Relaxed structures from a DFT study of NH3 adsorbed on α-cristobalite SiO2(101) with 4.9 F per nm²

They can include metastable forms and reference structures, such as a clean host or a free molecule. Learned potentials proposed many of the starting structures, and made any amorphous part.

A slab (F8H11NO56Si32), relaxed in r2SCAN+rVV10 with the first 40 atoms held:
108
Lattice="12.8567 0 0 -2.0524 12.6918 0 0 0 25" pbc="T T F"
H 7.08 2.814 5
H 3.353 5.987 5
H -0.375 9.16 5
H 8.755 12.333 5
H 1.73 0.184 5.474
H 10.859 3.357 5.474
H 7.132 6.53 5.474
H 3.405 9.703 5.474
O 5.86 1.102 6.332
O 2.133 4.275 6.332
O 11.262 7.448 6.332
O 7.535 10.621 6.332
Si 6.589 2.542 6.355
Si 2.862 5.715 6.355
Si -0.866 8.888 6.355
Si 8.264 12.061 6.355
Si 2.254 0.294 6.843
O 9.267 0.518 6.773
Si 11.383 3.467 6.843
O 5.539 3.691 6.773
Si 7.656 6.64 6.843
O 1.812 6.864 6.773
Si 3.929 9.813 6.843
O 10.941 10.037 6.773
O 0 2.816 6.898
O 9.129 5.989 6.898
O 5.402 9.162 6.898
O 1.675 12.335 6.898
Si 5.232 0.017 7.345
O 2.383 1.84 7.29
Si 1.505 3.19 7.345
O 11.512 5.013 7.29
Si 10.634 6.363 7.345
O 7.785 8.186 7.29
Si 6.907 9.536 7.345
O 4.058 11.358 7.29
O 7.806 2.577 7.414
O 4.078 5.75 7.414
O 0.351 8.923 7.414
O 9.48 12.096 7.414
Si 9.103 1.718 7.843
Si 5.377 4.891 7.845
Si 1.649 8.065 7.845
Si 10.778 11.237 7.845
O 10.408 2.672 7.866
O 6.68 5.847 7.866
O 2.953 9.02 7.866
O -0.775 12.193 7.865
O 5.275 0.65 8.833
O 1.533 3.805 8.839
O 10.654 7 8.832
O 6.94 10.171 8.829
O 8.893 1.124 9.327
O 5.181 4.295 9.331
O 1.455 7.466 9.33
O 10.578 10.64 9.327
Si 4.744 0.363 10.328
Si 1.009 3.523 10.339
O 9.407 5.261 10.312
Si 10.12 6.712 10.329
O 5.665 8.442 10.31
Si 6.411 9.876 10.322
O 1.972 11.611 10.32
O 0.296 2.076 10.367
O 11.008 0.608 10.823
Si 9.538 1.265 10.803
O 3.692 1.507 10.756
Si 5.812 4.44 10.814
O -0.046 4.668 10.759
Si 2.08 7.607 10.815
O 9.059 7.833 10.784
O -0.155 10.129 10.827
Si -1.641 10.76 10.809
O 5.362 11.025 10.752
O 7.283 3.781 10.864
O 3.552 6.947 10.871
O 9.683 2.814 11.236
O 5.953 5.992 11.237
O 2.231 9.158 11.242
Si 12.501 0.948 11.314
Si 8.79 4.149 11.297
Si 5.058 7.325 11.297
Si 1.34 10.494 11.291
O -1.516 12.306 11.259
O 5.964 0.405 11.385
O 2.242 3.587 11.378
O 11.355 6.748 11.369
O 7.634 9.915 11.364
O 8.57 0.492 11.832
Si 3.535 2.727 11.802
O 4.845 3.658 11.836
Si -0.207 5.895 11.797
O 1.103 6.827 11.83
Si 8.927 9.076 11.822
O 10.289 9.923 11.812
Si 5.215 12.245 11.796
F 12.476 1.492 12.792
F 8.812 4.711 12.765
F 5.084 7.894 12.764
F 1.342 11.056 12.76
F 3.316 2.156 13.245
F -0.423 5.331 13.243
F 5.023 11.677 13.248
F 8.702 8.503 13.265
N 8.584 11.511 13.909
H 7.586 11.486 14.089
H 8.888 12.453 14.13
H 9.01 10.91 14.606

A slab (F8H11NO56Si32), relaxed in r2SCAN+rVV10 with the first 40 atoms held:
108
Lattice="12.8567 0 0 -2.0524 12.6918 0 0 0 25" pbc="T T F"
H 7.08 2.814 5
H 3.353 5.987 5
H -0.375 9.16 5
H 8.755 12.333 5
H 1.73 0.184 5.474
H 10.859 3.357 5.474
H 7.132 6.53 5.474
H 3.405 9.703 5.474
O 5.86 1.102 6.332
O 2.133 4.275 6.332
O 11.262 7.448 6.332
O 7.535 10.621 6.332
Si 6.589 2.542 6.355
Si 2.862 5.715 6.355
Si -0.866 8.888 6.355
Si 8.264 12.061 6.355
Si 2.254 0.294 6.843
O 9.267 0.518 6.773
Si 11.383 3.467 6.843
O 5.539 3.691 6.773
Si 7.656 6.64 6.843
O 1.812 6.864 6.773
Si 3.929 9.813 6.843
O 10.941 10.037 6.773
O 0 2.816 6.898
O 9.129 5.989 6.898
O 5.402 9.162 6.898
O 1.675 12.335 6.898
Si 5.232 0.017 7.345
O 2.383 1.84 7.29
Si 1.505 3.19 7.345
O 11.512 5.013 7.29
Si 10.634 6.363 7.345
O 7.785 8.186 7.29
Si 6.907 9.536 7.345
O 4.058 11.358 7.29
O 7.806 2.577 7.414
O 4.078 5.75 7.414
O 0.351 8.923 7.414
O 9.48 12.096 7.414
Si 9.103 1.718 7.844
Si 5.377 4.891 7.845
Si 1.649 8.065 7.845
Si 10.778 11.238 7.845
O 10.408 2.672 7.866
O 6.68 5.847 7.866
O 2.953 9.02 7.866
O -0.774 12.193 7.865
O 5.276 0.65 8.833
O 1.533 3.806 8.839
O 10.654 7.001 8.832
O 6.939 10.171 8.829
O 8.893 1.124 9.327
O 5.181 4.294 9.331
O 1.455 7.466 9.33
O 10.577 10.641 9.327
Si 4.747 0.36 10.328
Si 1.01 3.519 10.338
O 9.41 5.255 10.306
Si 10.122 6.706 10.329
O 5.671 8.44 10.315
Si 6.414 9.875 10.324
O 1.977 11.606 10.318
O 0.301 2.07 10.361
O 11.01 0.609 10.818
Si 9.539 1.264 10.803
O 3.692 1.502 10.758
Si 5.812 4.438 10.814
O -0.046 4.661 10.762
Si 2.081 7.605 10.814
O 9.057 7.822 10.789
O -0.152 10.129 10.823
Si -1.639 10.758 10.808
O 5.364 11.023 10.756
O 7.284 3.779 10.863
O 3.553 6.946 10.867
O 9.683 2.812 11.238
O 5.953 5.989 11.239
O 2.231 9.155 11.244
Si 12.502 0.946 11.312
Si 8.79 4.147 11.294
Si 5.058 7.323 11.298
Si 1.342 10.492 11.289
O -1.517 12.304 11.263
O 5.966 0.403 11.385
O 2.243 3.583 11.378
O 11.357 6.742 11.368
O 7.641 9.916 11.362
O 8.572 0.491 11.832
Si 3.536 2.723 11.802
O 4.846 3.653 11.835
Si -0.205 5.89 11.797
O 1.105 6.822 11.828
Si 8.931 9.071 11.819
O 10.295 9.914 11.809
Si 5.217 12.244 11.798
F 12.48 1.502 12.787
F 8.813 4.715 12.761
F 5.081 7.89 12.765
F 1.342 11.057 12.757
F 3.317 2.154 13.246
F -0.421 5.329 13.245
F 8.702 8.517 13.269
F 5.024 11.678 13.25
N 8.641 11.606 13.89
H 7.647 11.551 14.089
H 8.922 12.553 14.121
H 9.095 11.005 14.57

A slab (F8H11NO56Si32), relaxed in r2SCAN+rVV10 with the first 40 atoms held:
108
Lattice="12.8567 0 0 -2.0524 12.6918 0 0 0 25" pbc="T T F"
H 7.08 2.814 5
H 3.353 5.987 5
H -0.375 9.16 5
H 8.755 12.333 5
H 1.73 0.184 5.474
H 10.859 3.357 5.474
H 7.132 6.53 5.474
H 3.405 9.703 5.474
O 5.86 1.102 6.332
O 2.133 4.275 6.332
O 11.262 7.448 6.332
O 7.535 10.621 6.332
Si 6.589 2.542 6.355
Si 2.862 5.715 6.355
Si -0.866 8.888 6.355
Si 8.264 12.061 6.355
Si 2.254 0.294 6.843
O 9.267 0.518 6.773
Si 11.383 3.467 6.843
O 5.539 3.691 6.773
Si 7.656 6.64 6.843
O 1.812 6.864 6.773
Si 3.929 9.813 6.843
O 10.941 10.037 6.773
O 0 2.816 6.898
O 9.129 5.989 6.898
O 5.402 9.162 6.898
O 1.675 12.335 6.898
Si 5.232 0.017 7.345
O 2.383 1.84 7.29
Si 1.505 3.19 7.345
O 11.512 5.013 7.29
Si 10.634 6.363 7.345
O 7.785 8.186 7.29
Si 6.907 9.536 7.345
O 4.058 11.358 7.29
O 7.806 2.577 7.414
O 4.078 5.75 7.414
O 0.351 8.923 7.414
O 9.48 12.096 7.414
Si 9.103 1.718 7.844
Si 5.377 4.891 7.845
Si 1.649 8.065 7.845
Si 10.778 11.238 7.845
O 10.408 2.672 7.866
O 6.68 5.847 7.866
O 2.953 9.02 7.866
O -0.774 12.192 7.865
O 5.275 0.652 8.832
O 1.534 3.806 8.839
O 10.655 7.001 8.832
O 6.939 10.169 8.83
O 8.893 1.124 9.328
O 5.18 4.294 9.331
O 1.455 7.466 9.329
O 10.576 10.642 9.327
Si 4.749 0.356 10.327
Si 1.011 3.51 10.337
O 9.416 5.243 10.3
Si 10.125 6.696 10.327
O 5.684 8.433 10.321
Si 6.42 9.872 10.326
O 1.987 11.599 10.315
O 0.308 2.058 10.355
O 11.013 0.61 10.816
Si 9.542 1.26 10.803
O 3.69 1.492 10.761
Si 5.812 4.432 10.814
O -0.047 4.649 10.765
Si 2.082 7.6 10.814
O 9.053 7.806 10.792
O -0.148 10.129 10.814
Si -1.636 10.754 10.807
O 5.367 11.014 10.763
O 7.285 3.775 10.859
O 3.557 6.946 10.861
O 9.681 2.807 11.246
O 5.952 5.982 11.244
O 2.23 9.148 11.249
Si 12.505 0.942 11.315
Si 8.791 4.143 11.292
Si 5.061 7.318 11.3
Si 1.345 10.489 11.287
O -1.517 12.297 11.27
O 5.972 0.403 11.379
O 2.245 3.577 11.376
O 11.359 6.734 11.366
O 7.654 9.918 11.359
O 8.576 0.482 11.832
Si 3.535 2.716 11.803
O 4.848 3.643 11.833
Si -0.203 5.881 11.797
O 1.109 6.811 11.824
Si 8.937 9.06 11.813
O 10.305 9.895 11.802
Si 5.216 12.24 11.799
F 12.493 1.514 12.783
F 8.811 4.72 12.755
F 5.077 7.884 12.767
F 1.34 11.058 12.753
F 3.317 2.149 13.248
F -0.419 5.325 13.246
F 8.702 8.524 13.269
F 5.017 11.684 13.253
N 8.753 11.729 13.85
H 7.862 12.212 13.891
H 9.426 12.34 14.301
H 8.661 10.92 14.454
